Relaxed point defects in Ca6N3HI2 (P-3m1)

Each is one defect in a periodic cell, named by the atoms that it adds and removes. Nearby atoms may have rearranged, and its site needn't be the most stable one. Unless it was free, the lattice is the bulk crystal's, which may come from another functional.

I in place of one N atom (Ca42H7I15N20, charge +1, atomic moments summing to 0.3 μB), loosely relaxed in r2SCAN:
84
Lattice="-7.4736 -6.4723 0 1.8684 -9.7084 0 -3.7368 0 20.3022" pbc="T T T"
Ca -3.749 -4.308 1.149
Ca -5.604 -14.018 1.178
Ca -3.745 -10.781 1.17
Ca 0.006 -10.775 1.153
Ca -1.867 -7.561 1.166
Ca -5.597 -7.542 1.167
Ca 0.007 -4.327 1.151
I -1.821 -11.842 3.571
I -7.467 -8.696 3.559
I -1.952 -5.373 3.561
I -5.608 -11.891 3.736
I -3.75 -8.623 3.655
I 0.021 -8.599 3.702
I -5.641 -5.372 3.726
Ca -7.501 -6.865 5.942
Ca -0.353 -6.283 5.938
Ca -3.403 -12.74 5.983
Ca -3.8 -6.474 6.044
Ca -5.59 -9.731 6.074
Ca -1.855 -9.663 6.058
Ca -1.865 -3.237 6.121
N -1.912 -1.105 7.236
N -7.47 -10.765 7.283
N -3.737 -10.766 7.326
N -5.62 -7.552 7.275
N -1.923 -7.537 7.255
N -3.714 -4.335 7.286
I -5.64 -14.031 7.392
Ca -3.756 -8.599 8.503
Ca -7.574 -8.543 8.634
Ca -1.784 -5.426 8.571
Ca -3.736 -2.231 8.61
Ca -5.629 -11.413 8.703
Ca -5.23 -5.617 8.697
Ca -0.407 -8.929 8.757
H -7.459 -12.911 10.104
H -5.642 -9.577 10.114
H -2.239 -9.41 10.123
H -3.648 -6.51 10.122
H -7.173 -6.411 10.079
H -1.779 -3.566 10.13
H -5.529 -3.226 10.103
Ca -5.582 -14.03 11.768
Ca -7.502 -10.798 11.834
Ca -3.686 -10.76 11.828
Ca -5.606 -7.559 11.832
Ca -1.901 -7.556 11.828
Ca -3.694 -4.298 11.832
Ca -9.329 -7.578 11.876
N -7.465 -15.099 12.986
N -5.586 -11.866 12.965
N -7.456 -8.639 13.023
N -3.733 -8.628 13.039
N -5.585 -5.392 12.993
N -1.863 -5.398 13.036
N -3.726 -2.162 13.036
Ca -7.457 -12.956 14.199
Ca -5.594 -9.717 14.215
Ca -1.863 -9.701 14.238
Ca -7.45 -6.458 14.212
Ca -3.733 -6.467 14.233
Ca -5.601 -3.237 14.203
Ca -9.33 -9.72 14.258
I -7.455 -10.792 16.646
I -3.731 -10.801 16.649
I -5.603 -7.552 16.645
I -9.337 -7.549 16.647
I -1.865 -7.546 16.648
I -7.465 -4.303 16.636
I -3.746 -4.313 16.658
Ca -9.338 -11.87 19.064
Ca -5.606 -11.861 19.066
Ca -7.474 -8.627 19.063
Ca -3.734 -8.622 19.063
Ca -9.35 -5.391 19.064
Ca -5.61 -5.397 19.066
Ca -3.732 -2.156 19.066
N -9.339 -16.172 20.293
N -7.479 -12.941 20.292
N -9.339 -9.708 20.286
N -5.606 -9.706 20.284
N -7.477 -6.469 20.285
N -3.733 -6.477 20.292
N -5.604 -3.234 20.278

I in place of one Ca atom (Ca41H7I15N21, charge +1), loosely relaxed in r2SCAN:
84
Lattice="-7.4736 -6.4723 0 1.8684 -9.7084 0 -3.7368 0 20.3022" pbc="T T T"
Ca -5.599 -14.023 1.217
Ca -3.736 -10.785 1.216
Ca -0.002 -10.792 1.218
Ca -5.606 -7.55 1.216
Ca -1.87 -7.546 1.219
Ca -3.736 -4.317 1.218
Ca 0.002 -4.318 1.217
I -5.602 -11.867 3.648
I -1.854 -11.856 3.646
I -7.475 -8.62 3.643
I -3.739 -8.64 3.649
I 0.008 -8.643 3.647
I -5.615 -5.401 3.649
I -1.866 -5.388 3.651
Ca -3.747 -12.946 6.098
Ca -5.607 -9.72 6.09
Ca -1.856 -9.708 6.091
Ca -7.465 -6.465 6.097
Ca -3.741 -6.466 6.089
Ca 0.012 -6.482 6.1
Ca -1.866 -3.238 6.091
N -5.602 -14.028 7.35
N -7.466 -10.799 7.304
N -3.744 -10.783 7.305
N -1.861 -7.56 7.302
N -5.594 -7.544 7.303
N -3.75 -4.312 7.3
N -1.854 -1.068 7.298
Ca -5.6 -11.869 8.524
Ca -7.459 -8.622 8.486
Ca -3.728 -8.63 8.482
Ca 0.005 -8.638 8.527
Ca -5.597 -5.395 8.526
Ca -1.863 -5.402 8.484
Ca -3.737 -2.154 8.482
H -5.262 -3.042 10.142
H -7.811 -12.737 10.151
H -5.585 -9.724 10.189
H -1.855 -9.677 10.19
H -7.486 -6.866 10.15
H -3.763 -6.468 10.195
H -1.87 -3.237 10.232
Ca -7.542 -10.805 11.7
Ca -3.671 -10.776 11.665
Ca -9.298 -7.592 11.702
Ca -5.636 -7.605 11.677
Ca -1.906 -7.486 11.668
Ca -3.724 -4.249 11.698
I -5.612 -14.012 12.436
N -7.571 -15.136 12.927
N -5.593 -11.775 12.896
N -5.517 -5.431 12.918
N -7.469 -8.627 13.026
N -3.749 -8.642 12.952
N -1.868 -5.405 13.024
N -3.734 -2.152 13.021
Ca -9.343 -9.705 14.203
Ca -5.591 -9.674 14.175
Ca -1.914 -9.709 14.17
Ca -3.72 -6.506 14.17
Ca -7.605 -12.885 14.295
Ca -7.481 -6.606 14.293
Ca -5.473 -3.173 14.288
I -7.476 -10.782 16.627
I -3.741 -10.782 16.622
I -1.869 -7.557 16.628
I -9.358 -7.539 16.631
I -5.6 -7.537 16.624
I -7.486 -4.319 16.577
I -3.726 -4.337 16.632
Ca -9.342 -11.867 19.113
Ca -5.608 -11.865 19.109
Ca -7.476 -8.629 19.112
Ca -3.739 -8.633 19.116
Ca -9.345 -5.392 19.111
Ca -5.606 -5.393 19.11
Ca -3.743 -2.159 19.113
N -7.471 -12.944 20.288
N -9.344 -9.708 20.291
N -5.605 -9.707 20.295
N -1.872 -9.708 20.294
N -7.475 -6.47 20.285
N -3.737 -6.475 20.292
N -5.609 -3.239 20.291

I in place of one Ca atom (Ca41H7I15N21, charge +3), relaxed in r2SCAN:
84
Lattice="-7.4736 -6.4723 0 1.8684 -9.7084 0 -3.7368 0 20.3022" pbc="T T T"
Ca -5.602 -14.023 1.227
Ca -3.735 -10.786 1.229
Ca -0.001 -10.789 1.227
Ca -5.606 -7.549 1.228
Ca -1.868 -7.549 1.228
Ca -3.734 -4.314 1.23
Ca 0.002 -4.316 1.229
I -5.607 -11.865 3.655
I -1.861 -11.871 3.658
I -7.477 -8.63 3.655
I -3.739 -8.628 3.656
I 0.003 -8.635 3.655
I -5.601 -5.394 3.655
I -1.872 -5.388 3.657
Ca -3.745 -12.95 6.068
Ca -5.609 -9.717 6.062
Ca -1.861 -9.71 6.062
Ca -7.472 -6.464 6.068
Ca -3.74 -6.466 6.062
Ca 0.007 -6.479 6.069
Ca -1.867 -3.237 6.061
N -5.604 -14.024 7.342
N -7.466 -10.791 7.318
N -3.742 -10.785 7.327
N -1.866 -7.559 7.326
N -5.597 -7.548 7.324
N -3.741 -4.318 7.314
N -1.866 -1.071 7.316
Ca -7.475 -8.612 8.447
Ca -3.734 -8.63 8.434
Ca -1.848 -5.399 8.447
Ca -3.746 -2.173 8.446
Ca -5.603 -11.866 8.483
Ca 0.003 -8.635 8.483
Ca -5.599 -5.395 8.48
H -7.791 -12.765 10.238
H -7.473 -6.833 10.232
H -5.294 -3.047 10.231
H -5.592 -9.806 10.345
H -1.79 -9.64 10.347
H -3.837 -6.433 10.342
H -1.871 -3.233 10.325
Ca -3.6 -10.763 11.633
Ca -5.659 -7.681 11.632
Ca -1.965 -7.438 11.631
Ca -7.586 -10.804 11.664
Ca -9.276 -7.631 11.669
Ca -3.704 -4.212 11.668
I -5.603 -14.02 12.083
N -7.165 -14.932 12.9
N -5.612 -12.207 12.899
N -5.896 -5.213 12.897
N -7.439 -8.657 13.004
N -3.737 -8.629 12.989
N -1.915 -5.413 13.001
N -3.727 -2.112 13.005
Ca -9.341 -9.707 14.236
Ca -1.949 -9.75 14.237
Ca -5.603 -9.616 14.234
Ca -3.659 -6.521 14.241
Ca -7.58 -12.883 14.305
Ca -7.469 -6.594 14.309
Ca -5.498 -3.173 14.306
I -7.472 -4.312 16.532
I -7.457 -10.776 16.578
I -3.757 -10.771 16.579
I -1.868 -7.573 16.581
I -9.367 -7.546 16.58
I -5.575 -7.543 16.581
I -3.728 -4.336 16.58
Ca -9.342 -11.864 19.135
Ca -5.612 -11.871 19.133
Ca -7.478 -8.628 19.134
Ca -3.738 -8.63 19.143
Ca -9.336 -5.394 19.134
Ca -5.608 -5.387 19.133
Ca -3.74 -2.159 19.135
N -7.474 -12.945 20.287
N -9.343 -9.708 20.286
N -5.608 -9.709 20.285
N -1.868 -9.708 20.285
N -7.473 -6.471 20.287
N -3.737 -6.471 20.285
N -5.607 -3.236 20.288

I in place of one Ca atom (Ca41H7I15N21, charge -1), relaxed in r2SCAN:
84
Lattice="-7.4736 -6.4723 0 1.8684 -9.7084 0 -3.7368 0 20.3022" pbc="T T T"
N -3.737 -12.948 0.005
N -5.603 -9.715 0.006
N -1.868 -9.716 0.006
N -3.735 -6.477 0.003
N 0.001 -6.475 0.008
N -1.869 -3.24 0.003
N -0.001 -0.004 0.01
Ca -5.605 -14.026 1.214
Ca -3.735 -10.79 1.213
Ca 0 -10.791 1.211
Ca -5.603 -7.555 1.212
Ca -1.867 -7.553 1.212
Ca -3.733 -4.317 1.211
Ca 0.004 -4.316 1.213
I -1.865 -11.855 3.635
I -7.478 -8.614 3.641
I -3.73 -8.625 3.623
I 0.007 -8.627 3.643
I -5.611 -5.387 3.637
I -1.863 -5.388 3.622
I -5.603 -11.869 3.655
Ca -3.728 -12.929 6.11
Ca -5.604 -9.667 6.097
Ca -1.862 -9.694 6.096
Ca -3.75 -6.457 6.064
Ca -0.009 -6.465 6.107
Ca -7.468 -6.44 6.148
Ca -1.854 -3.224 6.087
N -1.894 -7.552 7.198
N -3.725 -4.307 7.2
N -7.465 -10.781 7.289
N -3.737 -10.764 7.299
N -5.598 -7.533 7.281
N -1.855 -1.059 7.278
N -5.608 -13.979 7.358
Ca -5.593 -11.777 8.483
Ca -7.472 -8.59 8.533
Ca -3.726 -8.581 8.507
Ca -1.898 -5.411 8.487
Ca -3.692 -2.172 8.499
Ca -0.029 -8.588 8.56
Ca -5.569 -5.338 8.568
H -0.818 -6.8 9.908
H -4.848 -3.444 9.948
H -7.518 -6.723 10.102
H -3.889 -6.503 10.131
H -1.726 -3.238 10.135
H -1.883 -9.765 10.178
H -5.581 -9.636 10.153
I -5.682 -13.011 11.448
Ca -3.614 -10.693 11.773
Ca -7.604 -10.623 11.763
Ca -1.816 -7.58 11.816
Ca -9.351 -7.478 11.826
Ca -5.589 -7.472 11.795
Ca -3.765 -4.369 11.795
N -3.766 -8.668 13.005
N -7.493 -8.601 13.023
N -1.776 -5.382 13.014
N -3.766 -2.207 13.014
N -5.573 -11.747 13.134
N -7.681 -15.224 13.212
N -5.391 -5.513 13.196
Ca -7.472 -6.36 14.104
Ca -7.495 -13.034 14.167
Ca -9.355 -9.692 14.219
Ca -5.627 -9.598 14.202
Ca -5.548 -3.358 14.164
Ca -1.929 -9.773 14.297
Ca -3.647 -6.524 14.255
I -7.468 -10.808 16.626
I -7.474 -4.328 16.648
I -3.767 -10.815 16.671
I -9.327 -7.559 16.695
I -5.608 -7.558 16.683
I -1.86 -7.57 16.72
I -3.735 -4.324 16.688
Ca -9.343 -11.87 19.097
Ca -5.611 -11.873 19.097
Ca -7.472 -8.638 19.093
Ca -3.741 -8.637 19.097
Ca -9.341 -5.403 19.101
Ca -5.604 -5.399 19.097
Ca -3.735 -2.159 19.095

I in place of one Ca atom (Ca41H7I15N21, charge -3), relaxed in r2SCAN:
84
Lattice="-7.4736 -6.4723 0 1.8684 -9.7084 0 -3.7368 0 20.3022" pbc="T T T"
N -3.706 -12.925 0.027
N -5.576 -9.688 0.035
N -1.84 -9.689 0.033
N -7.439 -6.45 0.033
N -3.707 -6.449 0.025
N 0.031 -6.446 0.032
N -1.837 -3.216 0.032
Ca -5.57 -13.999 1.218
Ca -3.704 -10.769 1.22
Ca 0.036 -10.766 1.216
Ca -5.571 -7.531 1.219
Ca -1.834 -7.531 1.216
Ca -3.704 -4.298 1.217
Ca 0.036 -4.295 1.226
I -1.806 -11.871 3.614
I -5.547 -11.849 3.632
I -7.433 -8.624 3.643
I -3.688 -8.621 3.605
I 0.06 -8.625 3.598
I -5.562 -5.385 3.62
I -1.821 -5.379 3.617
Ca -1.812 -9.726 6.046
Ca -3.636 -12.969 6.088
Ca -5.516 -9.67 6.122
Ca -7.419 -6.47 6.139
Ca -3.703 -6.472 6.097
Ca 0.078 -6.485 6.093
Ca -1.783 -3.276 6.142
N -1.812 -7.571 7.074
N -5.506 -14.014 7.177
N -3.632 -10.769 7.214
N -1.806 -1.104 7.234
N -7.381 -10.811 7.276
N -5.54 -7.554 7.277
N -3.656 -4.35 7.254
Ca -5.43 -11.81 8.425
Ca -0.106 -8.688 8.522
Ca -7.4 -8.649 8.549
Ca -3.638 -2.186 8.525
Ca -3.593 -8.556 8.558
Ca -1.841 -5.489 8.556
Ca -5.632 -5.348 8.59
H -1.962 -7.473 9.722
H -7.418 -6.877 10.049
H -5.173 -3.091 9.988
H -1.678 -10.033 10.075
H -5.489 -9.724 10.1
H -1.729 -3.345 10.078
H -4.173 -6.207 10.19
I -6.46 -13.383 10.743
Ca -5.612 -7.403 11.834
Ca -3.8 -4.331 11.818
Ca -3.824 -10.796 11.86
Ca -7.42 -10.63 11.913
Ca -1.866 -7.599 11.911
Ca -9.386 -7.463 11.86
N -3.753 -8.587 13.013
N -1.806 -5.338 13.029
N -3.78 -2.199 13.047
N -7.516 -8.531 13.054
N -5.427 -5.464 13.219
N -7.689 -15.254 13.295
N -5.554 -11.543 13.321
Ca -7.337 -12.961 14.034
Ca -7.502 -6.335 14.125
Ca -5.69 -3.26 14.127
Ca -9.37 -9.669 14.196
Ca -1.98 -9.78 14.286
Ca -5.608 -9.518 14.298
Ca -3.646 -6.45 14.253
I -7.464 -10.768 16.728
I -9.315 -7.526 16.735
I -1.837 -7.518 16.745
I -7.476 -4.275 16.715
I -3.726 -4.274 16.727
I -3.744 -10.771 16.786
I -5.583 -7.499 16.771
Ca -9.318 -11.841 19.102
Ca -5.585 -11.843 19.108
Ca -7.45 -8.614 19.102
Ca -3.706 -8.605 19.107
Ca -9.315 -5.375 19.101
Ca -5.577 -5.363 19.107
Ca -3.705 -2.134 19.107

I in place of one Ca atom (Ca41H7I15N21, charge +2, atomic moments summing to 0.7 μB), loosely relaxed in r2SCAN:
84
Lattice="-7.4736 -6.4723 0 1.8684 -9.7084 0 -3.7368 0 20.3022" pbc="T T T"
Ca -5.603 -14.024 1.222
Ca -3.735 -10.786 1.222
Ca -0.001 -10.789 1.222
Ca -1.868 -7.551 1.222
Ca -5.606 -7.55 1.223
Ca -3.734 -4.314 1.223
Ca 0.001 -4.316 1.223
I -7.469 -8.629 3.649
I -0.001 -8.625 3.649
I -5.604 -11.871 3.651
I -1.874 -11.868 3.651
I -3.736 -8.63 3.653
I -5.602 -5.391 3.651
I -1.867 -5.402 3.653
Ca -3.744 -12.949 6.085
Ca -5.606 -9.717 6.078
Ca -1.86 -9.708 6.077
Ca -7.471 -6.466 6.084
Ca -3.742 -6.467 6.078
Ca 0.007 -6.479 6.086
Ca -1.867 -3.236 6.076
N -5.604 -14.024 7.342
N -7.466 -10.794 7.311
N -3.744 -10.785 7.317
N -1.865 -7.56 7.316
N -5.597 -7.545 7.317
N -3.744 -4.316 7.308
N -1.863 -1.07 7.311
Ca -5.603 -11.87 8.505
Ca -7.468 -8.616 8.469
Ca -3.733 -8.631 8.459
Ca 0.007 -8.633 8.506
Ca -5.602 -5.391 8.505
Ca -1.854 -5.401 8.467
Ca -3.745 -2.165 8.467
H -7.82 -12.741 10.188
H -7.478 -6.869 10.186
H -5.26 -3.033 10.181
H -5.591 -9.764 10.261
H -1.828 -9.662 10.259
H -3.797 -6.453 10.26
H -1.87 -3.235 10.275
Ca -1.934 -7.462 11.649
Ca -7.564 -10.805 11.676
Ca -3.635 -10.771 11.651
Ca -9.286 -7.614 11.679
Ca -5.648 -7.645 11.654
Ca -3.712 -4.23 11.677
I -5.606 -14.018 12.307
N -7.424 -15.058 12.92
N -5.601 -11.949 12.908
N -5.653 -5.351 12.917
N -7.454 -8.644 13.016
N -3.742 -8.634 12.971
N -1.892 -5.405 13.012
N -3.728 -2.13 13.011
Ca -9.341 -9.706 14.221
Ca -5.595 -9.667 14.194
Ca -1.909 -9.714 14.193
Ca -3.71 -6.5 14.195
Ca -7.608 -12.872 14.306
Ca -7.475 -6.615 14.305
Ca -5.468 -3.164 14.303
I -7.47 -4.311 16.534
I -7.46 -10.765 16.61
I -3.751 -10.764 16.6
I -9.364 -7.553 16.609
I -5.579 -7.559 16.599
I -1.889 -7.565 16.602
I -3.72 -4.336 16.615
Ca -9.341 -11.866 19.124
Ca -5.61 -11.87 19.118
Ca -7.478 -8.627 19.124
Ca -3.738 -8.631 19.131
Ca -9.339 -5.393 19.119
Ca -5.609 -5.391 19.12
Ca -3.74 -2.16 19.123
N -7.473 -12.946 20.287
N -9.343 -9.708 20.29
N -5.606 -9.71 20.286
N -1.868 -9.708 20.288
N -7.474 -6.47 20.288
N -3.738 -6.472 20.289
N -5.607 -3.237 20.287

I in place of one Ca atom (Ca41H7I15N21, charge -2, atomic moments summing to 0.7 μB), loosely relaxed in r2SCAN:
84
Lattice="-7.4736 -6.4723 0 1.8684 -9.7084 0 -3.7368 0 20.3022" pbc="T T T"
N -3.71 -12.928 0.016
N -5.578 -9.696 0.017
N -1.842 -9.699 0.015
N -7.444 -6.457 0.017
N -3.711 -6.457 0.014
N 0.026 -6.452 0.014
N -1.842 -3.22 0.015
Ca -5.578 -14.004 1.211
Ca -3.707 -10.771 1.216
Ca 0.035 -10.772 1.213
Ca -5.575 -7.539 1.214
Ca -1.837 -7.536 1.21
Ca -3.706 -4.301 1.212
Ca 0.032 -4.298 1.217
I -1.818 -11.861 3.62
I -5.553 -11.845 3.631
I -7.428 -8.611 3.649
I -3.696 -8.616 3.605
I 0.049 -8.617 3.603
I -5.565 -5.379 3.619
I -1.82 -5.375 3.607
Ca -3.658 -12.943 6.095
Ca -5.516 -9.657 6.124
Ca -1.801 -9.696 6.058
Ca 0.073 -6.462 6.083
Ca -7.421 -6.446 6.141
Ca -3.701 -6.447 6.078
Ca -1.791 -3.244 6.128
N -1.812 -7.539 7.083
N -5.532 -13.993 7.241
N -3.634 -10.744 7.241
N -7.398 -10.791 7.294
N -5.534 -7.531 7.282
N -3.669 -4.314 7.259
N -1.798 -1.071 7.264
Ca -5.451 -11.78 8.437
Ca -7.394 -8.621 8.544
Ca -0.054 -8.622 8.541
Ca -1.855 -5.45 8.514
Ca -3.638 -2.144 8.522
Ca -3.574 -8.528 8.55
Ca -5.599 -5.341 8.571
H -1.807 -7.416 9.723
H -5.504 -9.69 10.13
H -7.466 -6.88 10.104
H -1.726 -3.346 10.132
H -5.093 -3.067 10.05
H -1.76 -9.999 10.171
H -4.149 -6.251 10.196
I -6.294 -13.322 10.902
Ca -3.726 -10.805 11.786
Ca -7.523 -10.624 11.845
Ca -5.626 -7.418 11.807
Ca -3.794 -4.35 11.802
Ca -1.864 -7.617 11.889
Ca -9.377 -7.476 11.863
N -3.769 -8.646 13.004
N -1.813 -5.361 13.03
N -7.509 -8.581 13.055
N -3.789 -2.215 13.057
N -5.423 -5.485 13.219
N -7.697 -15.252 13.291
N -5.58 -11.613 13.262
Ca -7.436 -13.017 14.1
Ca -7.497 -6.36 14.131
Ca -9.382 -9.684 14.226
Ca -5.627 -9.534 14.242
Ca -5.623 -3.338 14.152
Ca -1.977 -9.79 14.298
Ca -3.657 -6.486 14.252
I -7.47 -10.779 16.675
I -3.757 -10.786 16.734
I -9.326 -7.54 16.726
I -5.594 -7.519 16.735
I -1.857 -7.542 16.728
I -7.465 -4.305 16.684
I -3.727 -4.298 16.713
Ca -5.59 -11.853 19.104
Ca -9.318 -11.85 19.099
Ca -7.451 -8.621 19.099
Ca -3.714 -8.615 19.104
Ca -9.318 -5.381 19.102
Ca -5.584 -5.373 19.105
Ca -3.71 -2.141 19.103

H in place of one N atom (Ca42H8I14N20, charge +2), loosely relaxed in r2SCAN:
84
Lattice="-7.4736 -6.4723 0 1.8684 -9.7084 0 -3.7368 0 20.3022" pbc="T T T"
N -3.739 -12.945 0.011
N -5.607 -9.708 0.009
N -1.867 -9.71 0.012
N -7.472 -6.469 0.011
N -3.736 -6.471 0.011
N 0.003 -6.474 0.013
N -1.868 -3.237 0.009
Ca -5.603 -14.023 1.194
Ca -3.741 -10.785 1.189
Ca 0.007 -10.785 1.184
Ca -1.866 -7.556 1.189
Ca -5.602 -7.549 1.19
Ca -3.74 -4.312 1.186
Ca 0.003 -4.319 1.185
I -5.617 -11.876 3.745
I -1.855 -11.839 3.666
I -7.465 -8.647 3.672
I -3.732 -8.618 3.682
I 0.003 -8.624 3.743
I -5.607 -5.39 3.748
I -1.895 -5.402 3.671
Ca -3.584 -12.858 6.033
Ca -7.475 -6.644 6.038
Ca -0.149 -6.384 6.034
Ca -5.594 -9.724 6.076
Ca -1.86 -9.693 6.077
Ca -3.756 -6.471 6.078
Ca -1.866 -3.236 6.115
H -5.601 -14.023 7.247
N -7.456 -10.816 7.329
N -3.757 -10.819 7.325
N -1.828 -7.551 7.323
N -5.626 -7.516 7.325
N -3.773 -4.31 7.325
N -1.85 -1.049 7.33
Ca -3.735 -8.627 8.526
Ca -5.602 -11.681 8.62
Ca -0.161 -8.721 8.619
Ca -7.479 -8.609 8.577
Ca -5.441 -5.486 8.624
Ca -1.842 -5.397 8.577
Ca -3.747 -2.179 8.577
H -7.37 -13.001 9.992
H -3.834 -13.004 9.999
H -7.473 -6.356 9.999
H -5.596 -9.706 10.075
H -1.876 -9.711 10.077
H -3.734 -6.481 10.073
H -1.869 -3.233 10.088
Ca -5.61 -14.02 11.784
Ca -7.48 -10.776 11.822
Ca -3.746 -10.776 11.822
Ca -9.353 -7.559 11.823
Ca -5.598 -7.552 11.82
Ca -1.88 -7.554 11.821
Ca -3.733 -4.314 11.822
N -7.481 -15.102 12.966
N -5.605 -11.86 12.97
N -7.471 -8.626 12.971
N -3.737 -8.628 12.98
N -5.606 -5.398 12.966
N -1.87 -5.394 12.97
N -3.744 -2.157 12.97
Ca -7.47 -12.945 14.212
Ca -9.343 -9.704 14.224
Ca -5.604 -9.708 14.229
Ca -1.867 -9.707 14.227
Ca -7.478 -6.465 14.213
Ca -3.741 -6.467 14.226
Ca -5.611 -3.24 14.214
I -7.488 -10.799 16.64
I -3.726 -10.787 16.639
I -9.35 -7.548 16.637
I -5.597 -7.543 16.638
I -1.864 -7.542 16.638
I -7.481 -4.321 16.632
I -3.732 -4.312 16.639
Ca -9.343 -11.867 19.087
Ca -5.606 -11.866 19.086
Ca -7.474 -8.629 19.087
Ca -3.738 -8.629 19.086
Ca -9.343 -5.394 19.086
Ca -5.607 -5.394 19.087
Ca -3.738 -2.158 19.086

H in place of one N atom (Ca42H8I14N20, charge +1, atomic moments summing to 0.2 μB), relaxed in r2SCAN:
84
Lattice="-7.4736 -6.4723 0 1.8684 -9.7084 0 -3.7368 0 20.3022" pbc="T T T"
N -3.738 -12.944 0.006
N -5.604 -9.71 0.005
N -1.867 -9.709 0.003
N -7.472 -6.471 0.007
N -3.737 -6.471 0.005
N 0 -6.475 0.005
N -1.868 -3.237 0.005
Ca -5.604 -14.023 1.193
Ca -3.737 -10.784 1.192
Ca 0.004 -10.784 1.185
Ca -5.601 -7.55 1.191
Ca -1.867 -7.556 1.192
Ca -3.74 -4.313 1.186
Ca 0.003 -4.32 1.185
I -5.609 -11.873 3.7
I -1.844 -11.857 3.669
I -7.477 -8.662 3.667
I -3.75 -8.623 3.693
I 0.013 -8.625 3.7
I -5.615 -5.394 3.702
I -1.899 -5.377 3.671
Ca -3.612 -12.866 6.031
Ca -7.471 -6.627 6.029
Ca -0.14 -6.402 6.03
Ca -5.606 -9.736 6.101
Ca -1.852 -9.694 6.103
Ca -3.763 -6.459 6.104
Ca -1.872 -3.235 6.135
H -5.609 -14.034 6.83
N -7.462 -10.835 7.317
N -3.768 -10.82 7.326
N -1.83 -7.558 7.325
N -5.624 -7.515 7.322
N -3.794 -4.299 7.318
N -1.836 -1.039 7.321
Ca -3.741 -8.63 8.545
Ca -0.131 -8.701 8.65
Ca -7.47 -8.604 8.581
Ca -1.853 -5.397 8.584
Ca -3.76 -2.174 8.583
Ca -5.616 -11.716 8.654
Ca -5.489 -5.465 8.657
H -5.582 -9.725 10.078
H -1.863 -9.684 10.079
H -7.427 -6.73 10.146
H -3.766 -6.483 10.079
H -1.873 -3.239 10.104
H -7.723 -12.789 10.156
H -5.37 -3.113 10.159
Ca -5.602 -14.021 11.747
Ca -7.504 -10.797 11.814
Ca -3.714 -10.792 11.804
Ca -9.318 -7.569 11.813
Ca -5.62 -7.563 11.806
Ca -1.875 -7.525 11.804
Ca -3.733 -4.281 11.813
N -7.471 -15.099 12.956
N -5.601 -11.864 12.961
N -7.472 -8.636 13.011
N -3.733 -8.63 12.98
N -5.602 -5.392 12.966
N -1.873 -5.389 13.015
N -3.726 -2.151 13.01
Ca -7.462 -12.949 14.197
Ca -9.339 -9.706 14.234
Ca -5.6 -9.712 14.2
Ca -1.86 -9.703 14.201
Ca -7.468 -6.459 14.196
Ca -3.74 -6.466 14.203
Ca -5.611 -3.238 14.199
I -7.467 -10.785 16.646
I -3.741 -10.783 16.639
I -5.606 -7.556 16.638
I -9.333 -7.545 16.649
I -1.871 -7.548 16.64
I -7.471 -4.316 16.637
I -3.74 -4.318 16.651
Ca -9.342 -11.868 19.081
Ca -5.607 -11.866 19.083
Ca -7.475 -8.629 19.083
Ca -3.736 -8.629 19.08
Ca -9.346 -5.393 19.082
Ca -5.607 -5.395 19.084
Ca -3.736 -2.158 19.083

H in place of one Ca atom (Ca41H8I14N21, charge -1), loosely relaxed in r2SCAN:
84
Lattice="-7.4736 -6.4723 0 1.8684 -9.7084 0 -3.7368 0 20.3022" pbc="T T T"
N 1.85 -9.697 0.002
Ca -5.623 -14.01 1.199
Ca -3.756 -10.775 1.2
Ca -0.021 -10.776 1.201
Ca -5.619 -7.541 1.199
Ca -1.885 -7.54 1.198
Ca -3.756 -4.305 1.198
Ca -0.019 -4.305 1.199
I -7.485 -8.605 3.645
I -3.76 -8.619 3.649
I -5.626 -5.383 3.65
I -1.888 -5.385 3.646
I -5.614 -11.863 3.654
I -1.889 -11.861 3.65
I -0.005 -8.618 3.654
Ca -3.753 -12.936 6.136
Ca -5.619 -9.712 6.132
Ca -1.872 -9.697 6.131
Ca -7.484 -6.462 6.133
Ca -3.755 -6.459 6.124
Ca -0.013 -6.468 6.131
Ca -1.878 -3.229 6.119
N -5.618 -14.013 7.333
N -7.482 -10.787 7.305
N -3.755 -10.776 7.318
N -5.611 -7.543 7.305
N -1.881 -7.55 7.307
N -3.756 -4.305 7.294
N -1.874 -1.062 7.304
Ca -7.486 -8.615 8.535
Ca -3.741 -8.619 8.53
Ca -1.871 -5.39 8.537
Ca -3.749 -2.155 8.538
Ca -5.619 -11.885 8.581
Ca 0.012 -8.608 8.58
Ca -5.624 -5.381 8.572
H -7.711 -12.791 10.057
H -5.608 -9.735 10.142
H -1.83 -9.65 10.125
H -7.444 -6.733 10.075
H -3.818 -6.448 10.118
H -1.914 -3.233 10.114
H -5.36 -3.138 10.077
Ca -5.631 -7.616 11.733
Ca -3.666 -4.262 11.722
Ca -7.441 -10.803 11.783
Ca -3.796 -10.802 11.775
Ca -1.833 -7.582 11.77
Ca -9.372 -7.5 11.767
H -6.202 -5.041 12.399
N -3.773 -8.586 12.945
N -7.513 -8.58 12.976
N -5.496 -5.457 13.021
N -1.854 -5.381 12.957
N -3.777 -2.203 12.975
N -7.66 -15.226 13.109
N -5.588 -11.648 13.106
Ca -7.362 -13.006 14.019
Ca -3.693 -6.472 14.137
Ca -7.581 -6.432 14.104
Ca -5.682 -3.183 14.106
Ca -9.344 -9.705 14.162
Ca -1.949 -9.736 14.208
Ca -5.637 -9.634 14.222
I -5.632 -7.516 16.64
I -1.875 -7.523 16.643
I -7.501 -4.31 16.609
I -3.767 -4.303 16.614
I -7.508 -10.783 16.652
I -3.77 -10.779 16.682
I -9.353 -7.541 16.658
Ca -9.366 -11.854 19.071
Ca -5.632 -11.855 19.078
Ca -7.491 -8.624 19.075
Ca -3.753 -8.617 19.075
Ca -9.367 -5.383 19.077
Ca -5.627 -5.38 19.075
Ca -3.757 -2.147 19.08
N -7.495 -12.934 20.295
N -9.363 -9.699 20.297
N -5.624 -9.698 20.299
N -7.492 -6.459 20.293
N -3.758 -6.46 20.293
N -5.627 -3.227 20.295
